Relaxed crystal structures

Ti3FeBe3Si2 (P-62m), no spin, relaxed in r2SCAN:
{"group": "P-62m", "cell": {"a": 5.816, "c": 3.796}, "sites": [["Ti", "3f", 0.4078, 0, 0], ["Be", "3g", 0.776, 0, 0.5], ["Fe", "1a", 0, 0, 0], ["Si", "2d", "1/3", "2/3", 0.5]]}

Ti3PtBe3Si2 (P-62m), relaxed in r2SCAN:
{"group": "P-62m", "cell": {"a": 5.922, "c": 3.839}, "sites": [["Ti", "3f", 0.4438, 0, 0], ["Be", "3g", 0.7655, 0, 0.5], ["Pt", "1a", 0, 0, 0], ["Si", "2d", "1/3", "2/3", 0.5]]}

Ti3IrBe3Si2 (P-62m), relaxed in r2SCAN:
{"group": "P-62m", "cell": {"a": 5.892, "c": 3.858}, "sites": [["Ti", "3f", 0.4419, 0, 0], ["Be", "3g", 0.77, 0, 0.5], ["Ir", "1a", 0, 0, 0], ["Si", "2d", "1/3", "2/3", 0.5]]}

Sc3AuBe3Si2 (P-62m), relaxed in r2SCAN:
{"group": "P-62m", "cell": {"a": 6.242, "c": 4.024}, "sites": [["Sc", "3f", 0.4391, 0, 0], ["Be", "3g", 0.7638, 0, 0.5], ["Au", "1a", 0, 0, 0], ["Si", "2d", "1/3", "2/3", 0.5]]}

Sc3AgBe3Si2 (P-62m), relaxed in r2SCAN:
{"group": "P-62m", "cell": {"a": 6.232, "c": 4.051}, "sites": [["Sc", "3f", 0.4384, 0, 0], ["Be", "3g", 0.7592, 0, 0.5], ["Ag", "1a", 0, 0, 0], ["Si", "2d", "1/3", "2/3", 0.5]]}

Sc3PtBe3Si2 (P-62m), relaxed in r2SCAN:
{"group": "P-62m", "cell": {"a": 6.207, "c": 4.025}, "sites": [["Sc", "3f", 0.4314, 0, 0], ["Be", "3g", 0.7744, 0, 0.5], ["Pt", "1a", 0, 0, 0], ["Si", "2d", "1/3", "2/3", 0.5]]}

Sc3AuBe3Si2 (Cmcm), relaxed in r2SCAN:
{"group": "Cmcm", "cell": {"a": 11.929, "b": 6.87, "c": 6.725}, "sites": [["Sc", "4a", 0, 0, 0], ["Sc", "8e", 0.3319, 0, 0], ["Au", "4c", 0, 0.6675, 0.25], ["Si", "8g", 0.3334, 0.6658, 0.25], ["Be", "4c", 0, 0.3245, 0.25], ["Be", "8g", 0.3293, 0.3361, 0.25]]}

Sc3AuBe3Si2 (P-6), relaxed in r2SCAN:
{"group": "P-6", "cell": {"a": 6.518, "c": 3.784}, "sites": [["Sc", "3j", 0.4118, 0.9962, 0], ["Be", "3k", 0.7658, 0.9966, 0.5], ["Si", "1a", 0, 0, 0], ["Si", "1d", "1/3", "2/3", 0.5], ["Au", "1f", "2/3", "1/3", 0.5]]}
